Relaxed structures: Li2BaGeO4

Films of Li2BaGeO4 with (100) faces were cut to different thicknesses. Each has the bulk's composition, and bare surfaces. Indices refer to the conventional cell of the ordered crystal (I-42m). The in-plane lattice was held at the bulk's, and all atoms relaxed.

Li2BaGeO4 (I-42m), relaxed in HSE06:
{"group": "I-42m", "cell": {"a": 5.381, "c": 7.167}, "sites": [["Ba", "2a", 0, 0, 0], ["Ge", "2b", 0, 0, 0.5], ["Li", "4d", 0, 0.5, 0.25], ["O", "8i", 0.1863, 0.1863, 0.353]]}

The (100) surface of Li2BaGeO4 (I-42m), 5.4 Å film, relaxed in HSE06:
16
Lattice="5.381 0 0 0 7.1665 0 0 0 17.7098" pbc="T T F"
O 3.572 1.244 6.67
O 1.808 5.922 6.67
Ba 2.69 3.583 7.054
Ge 2.69 0 7.508
Li 4.98 1.382 7.939
Li 0.401 5.785 7.939
O 1.457 0.814 8.549
O 3.924 6.352 8.549
O 4.148 2.769 9.161
O 1.233 4.397 9.161
Li 2.29 2.202 9.771
Li 3.091 4.965 9.771
Ge 0 3.583 10.201
Ba 0 0 10.656
O 0.882 2.339 11.04
O 4.499 4.827 11.04

The (100) surface of Li2BaGeO4 (I-42m), 5.4 Å film, relaxed in PBEsol:
16
Lattice="5.378 0 0 0 7.0877 0 0 0 17.7098" pbc="T T F"
O 3.59 1.242 6.643
O 1.788 5.846 6.643
Ba 2.689 3.544 7.098
Ge 2.689 0 7.484
Li 4.997 1.378 7.915
Li 0.381 5.71 7.915
O 1.458 0.837 8.536
O 3.92 6.25 8.536
O 4.147 2.707 9.173
O 1.231 4.381 9.173
Li 2.308 2.166 9.795
Li 3.07 4.921 9.795
Ge 0 3.544 10.225
Ba 0 0 10.612
O 0.901 2.302 11.067
O 4.477 4.785 11.067

The (100) surface of Li2BaGeO4 (I-42m), 5.4 Å film, relaxed in r2SCAN:
16
Lattice="5.3922 0 0 0 7.1501 0 0 0 17.7098" pbc="T T F"
O 3.597 1.233 6.659
O 1.795 5.917 6.659
Ba 2.696 3.575 7.058
Ge 2.696 0 7.499
Li 5.007 1.383 7.927
Li 0.385 5.767 7.927
O 1.472 0.839 8.54
O 3.92 6.311 8.54
O 4.168 2.736 9.169
O 1.224 4.414 9.169
Li 2.311 2.192 9.783
Li 3.081 4.958 9.783
Ge 0 3.575 10.211
Ba 0 0 10.651
O 0.901 2.342 11.051
O 4.491 4.808 11.051

The (100) surface of Li2BaGeO4 (I-42m), 8.1 Å film, relaxed in HSE06:
24
Lattice="5.381 0 0 0 7.1665 0 0 0 20.3988" pbc="T T F"
O 3.683 1.203 6.639
O 1.698 5.964 6.639
Ba 2.69 3.583 7.329
Ge 2.69 0 7.418
Li 5.161 1.5 7.706
Li 0.22 5.666 7.706
O 1.594 1.036 8.431
O 3.787 6.131 8.431
O 4.335 2.574 9.194
O 1.046 4.593 9.194
Ba 0 0 10.199
Li 2.69 1.875 10.199
Ge 0 3.583 10.199
Li 2.69 5.291 10.199
O 1.046 2.574 11.205
O 4.335 4.593 11.205
O 3.787 1.036 11.968
O 1.594 6.131 11.968
Li 0.22 1.5 12.693
Li 5.161 5.666 12.693
Ge 2.69 0 12.98
Ba 2.69 3.583 13.07
O 1.698 1.203 13.759
O 3.683 5.964 13.759

The (100) surface of Li2BaGeO4 (I-42m), 8.1 Å film, relaxed in PBEsol:
24
Lattice="5.378 0 0 0 7.0877 0 0 0 20.3988" pbc="T T F"
O 3.689 1.201 6.63
O 1.689 5.887 6.63
Ge 2.689 0 7.422
Ba 2.689 3.544 7.353
Li 5.173 1.491 7.696
Li 0.205 5.597 7.696
O 1.593 1.051 8.447
O 3.785 6.036 8.447
O 4.326 2.529 9.184
O 1.052 4.558 9.184
Ba 0 0 10.199
Li 2.689 1.841 10.199
Ge 0 3.544 10.199
Li 2.689 5.247 10.199
O 1.052 2.529 11.215
O 4.326 4.558 11.215
O 3.785 1.051 11.952
O 1.593 6.036 11.952
Li 0.205 1.491 12.703
Li 5.173 5.597 12.703
Ge 2.689 0 12.977
Ba 2.689 3.544 13.045
O 1.689 1.201 13.768
O 3.689 5.887 13.768

The (100) surface of Li2BaGeO4 (I-42m), 8.1 Å film, relaxed in r2SCAN:
24
Lattice="5.3922 0 0 0 7.1501 0 0 0 20.3988" pbc="T T F"
O 3.71 1.182 6.644
O 1.682 5.968 6.644
Ba 2.696 3.575 7.326
Ge 2.696 0 7.43
Li 5.191 1.507 7.703
Li 0.201 5.643 7.703
O 1.616 1.06 8.444
O 3.777 6.091 8.444
O 4.349 2.563 9.188
O 1.044 4.587 9.188
Ba 0 0 10.199
Li 2.696 1.867 10.199
Ge 0 3.575 10.199
Li 2.696 5.283 10.199
O 1.044 2.563 11.211
O 4.349 4.587 11.211
O 3.777 1.06 11.954
O 1.616 6.091 11.954
Li 0.201 1.507 12.696
Li 5.191 5.643 12.696
Ge 2.696 0 12.969
Ba 2.696 3.575 13.073
O 1.682 1.182 13.755
O 3.71 5.968 13.755

The (100) surface of Li2BaGeO4 (I-42m), 10.8 Å film, relaxed in HSE06:
32
Lattice="5.381 0 0 0 7.1665 0 0 0 23.0878" pbc="T T F"
O 3.641 1.222 6.615
O 1.74 5.944 6.615
Ba 2.69 3.583 7.196
Ge 2.69 0 7.41
Li 5.091 1.43 7.779
Li 0.29 5.737 7.779
O 1.547 0.951 8.448
O 3.834 6.215 8.448
O 4.257 2.636 9.137
O 1.124 4.53 9.137
Li 2.565 1.834 9.96
Li 2.816 5.332 9.96
Ge 0 3.583 10.123
Ba 0 0 10.423
O 0.948 2.478 11.118
O 4.433 4.689 11.118
O 3.639 1.106 11.97
O 1.742 6.061 11.97
Ba 2.69 3.583 12.664
Ge 2.69 0 12.965
Li 5.256 1.749 13.127
Li 0.125 5.417 13.127
O 1.567 0.947 13.95
O 3.814 6.22 13.95
O 4.237 2.632 14.64
O 1.144 4.534 14.64
Li 2.4 2.153 15.309
Li 2.981 5.013 15.309
Ge 0 3.583 15.678
Ba 0 0 15.892
O 0.951 2.361 16.472
O 4.43 4.805 16.472

The (100) surface of Li2BaGeO4 (I-42m), 10.8 Å film, relaxed in PBEsol:
32
Lattice="5.378 0 0 0 7.0877 0 0 0 23.0878" pbc="T T F"
O 3.661 1.215 6.634
O 1.717 5.872 6.634
Ba 2.689 3.544 7.279
Ge 2.689 0 7.434
Li 5.118 1.439 7.779
Li 0.259 5.648 7.779
O 1.554 0.985 8.48
O 3.824 6.103 8.48
O 4.258 2.591 9.174
O 1.12 4.496 9.174
Li 2.604 1.783 10.051
Li 2.774 5.304 10.051
Ge 0 3.544 10.175
Ba 0 0 10.385
O 0.936 2.428 11.194
O 4.442 4.659 11.194
O 3.625 1.115 11.894
O 1.753 5.972 11.894
Ba 2.689 3.544 12.703
Ge 2.689 0 12.913
Li 5.293 1.761 13.036
Li 0.085 5.327 13.036
O 1.569 0.952 13.914
O 3.809 6.135 13.914
O 4.243 2.559 14.608
O 1.135 4.528 14.608
Li 2.43 2.105 15.309
Li 2.948 4.983 15.309
Ge 0 3.544 15.654
Ba 0 0 15.809
O 0.972 2.329 16.454
O 4.406 4.759 16.454

The (100) surface of Li2BaGeO4 (I-42m), 10.8 Å film, relaxed in r2SCAN:
32
Lattice="5.3922 0 0 0 7.1501 0 0 0 23.0878" pbc="T T F"
O 3.676 1.202 6.637
O 1.716 5.948 6.637
Ba 2.696 3.575 7.238
Ge 2.696 0 7.432
Li 5.134 1.452 7.777
Li 0.258 5.698 7.777
O 1.574 0.992 8.467
O 3.819 6.158 8.467
O 4.277 2.624 9.168
O 1.116 4.526 9.168
Li 2.608 1.808 10.033
Li 2.784 5.342 10.033
Ge 0 3.575 10.162
Ba 0 0 10.392
O 0.93 2.462 11.174
O 4.462 4.688 11.174
O 3.626 1.113 11.914
O 1.766 6.037 11.914
Ba 2.696 3.575 12.695
Ge 2.696 0 12.925
Li 5.304 1.767 13.055
Li 0.088 5.383 13.055
O 1.58 0.951 13.919
O 3.812 6.199 13.919
O 4.27 2.583 14.621
O 1.122 4.567 14.621
Li 2.438 2.123 15.311
Li 2.954 5.027 15.311
Ge 0 3.575 15.656
Ba 0 0 15.85
O 0.98 2.373 16.451
O 4.412 4.777 16.451

The (100) surface of Li2BaGeO4 (I-42m), 13.4 Å film, relaxed in HSE06:
40
Lattice="5.381 0 0 0 7.1665 0 0 0 25.7768" pbc="T T F"
O 3.672 1.204 6.649
O 1.709 5.963 6.649
Ba 2.69 3.583 7.269
Ge 2.69 0 7.437
Li 5.134 1.478 7.759
Li 0.247 5.689 7.759
O 1.581 1.011 8.46
O 3.8 6.156 8.46
O 4.288 2.623 9.174
O 1.093 4.543 9.174
Li 2.623 1.848 10.077
Li 2.758 5.318 10.077
Ge 0 3.583 10.176
Ba 0 0 10.32
O 0.962 2.506 11.194
O 4.419 4.66 11.194
O 3.687 1.072 11.902
O 1.694 6.094 11.902
Ge 2.69 0 12.888
Li 0 1.835 12.888
Ba 2.69 3.583 12.888
Li 0 5.331 12.888
O 1.694 1.072 13.875
O 3.687 6.094 13.875
O 4.419 2.506 14.583
O 0.962 4.66 14.583
Ba 0 0 15.457
Ge 0 3.583 15.601
Li 2.758 1.848 15.7
Li 2.623 5.318 15.7
O 1.093 2.623 16.602
O 4.288 4.543 16.602
O 3.8 1.011 17.317
O 1.581 6.156 17.317
Li 0.247 1.478 18.018
Li 5.134 5.689 18.018
Ge 2.69 0 18.34
Ba 2.69 3.583 18.508
O 1.709 1.204 19.128
O 3.672 5.963 19.128

The (100) surface of Li2BaGeO4 (I-42m), 13.4 Å film, relaxed in PBEsol:
40
Lattice="5.378 0 0 0 7.0877 0 0 0 25.7768" pbc="T T F"
O 3.678 1.205 6.638
O 1.7 5.883 6.638
Ba 2.689 3.544 7.303
Ge 2.689 0 7.435
Li 5.146 1.468 7.748
Li 0.232 5.62 7.748
O 1.577 1.025 8.469
O 3.801 6.063 8.469
O 4.281 2.575 9.178
O 1.097 4.512 9.178
Li 2.63 1.818 10.101
Li 2.748 5.27 10.101
Ge 0 3.544 10.187
Ba 0 0 10.31
O 0.973 2.462 11.211
O 4.405 4.626 11.211
O 3.69 1.077 11.888
O 1.688 6.011 11.888
Ge 2.689 0 12.888
Li 0 1.814 12.888
Ba 2.689 3.544 12.888
Li 0 5.274 12.888
O 1.688 1.077 13.888
O 3.69 6.011 13.888
O 4.405 2.462 14.565
O 0.973 4.626 14.565
Ba 0 0 15.467
Ge 0 3.544 15.59
Li 2.748 1.818 15.676
Li 2.63 5.27 15.676
O 1.097 2.575 16.599
O 4.281 4.512 16.599
O 3.801 1.025 17.308
O 1.577 6.063 17.308
Li 0.232 1.468 18.029
Li 5.146 5.62 18.029
Ge 2.689 0 18.342
Ba 2.689 3.544 18.474
O 1.7 1.205 19.139
O 3.678 5.883 19.139

The (100) surface of Li2BaGeO4 (I-42m), 13.4 Å film, relaxed in r2SCAN:
40
Lattice="5.3922 0 0 0 7.1501 0 0 0 25.7768" pbc="T T F"
O 3.697 1.188 6.642
O 1.695 5.962 6.642
Ba 2.696 3.575 7.263
Ge 2.696 0 7.434
Li 5.163 1.483 7.746
Li 0.229 5.667 7.746
O 1.599 1.033 8.457
O 3.794 6.117 8.457
O 4.301 2.608 9.172
O 1.091 4.542 9.172
Li 2.634 1.842 10.083
Li 2.758 5.308 10.083
Ge 0 3.575 10.176
Ba 0 0 10.307
O 0.964 2.495 11.196
O 4.428 4.655 11.196
O 3.693 1.076 11.898
O 1.699 6.075 11.898
Ge 2.696 0 12.888
Li 0 1.831 12.888
Ba 2.696 3.575 12.888
Li 0 5.319 12.888
O 1.699 1.076 13.879
O 3.693 6.075 13.879
O 4.428 2.495 14.581
O 0.964 4.655 14.581
Ba 0 0 15.47
Ge 0 3.575 15.601
Li 2.758 1.842 15.694
Li 2.634 5.308 15.694
O 1.091 2.608 16.605
O 4.301 4.542 16.605
O 3.794 1.033 17.32
O 1.599 6.117 17.32
Li 0.229 1.483 18.03
Li 5.163 5.667 18.03
Ge 2.696 0 18.343
Ba 2.696 3.575 18.514
O 1.695 1.188 19.135
O 3.697 5.962 19.135
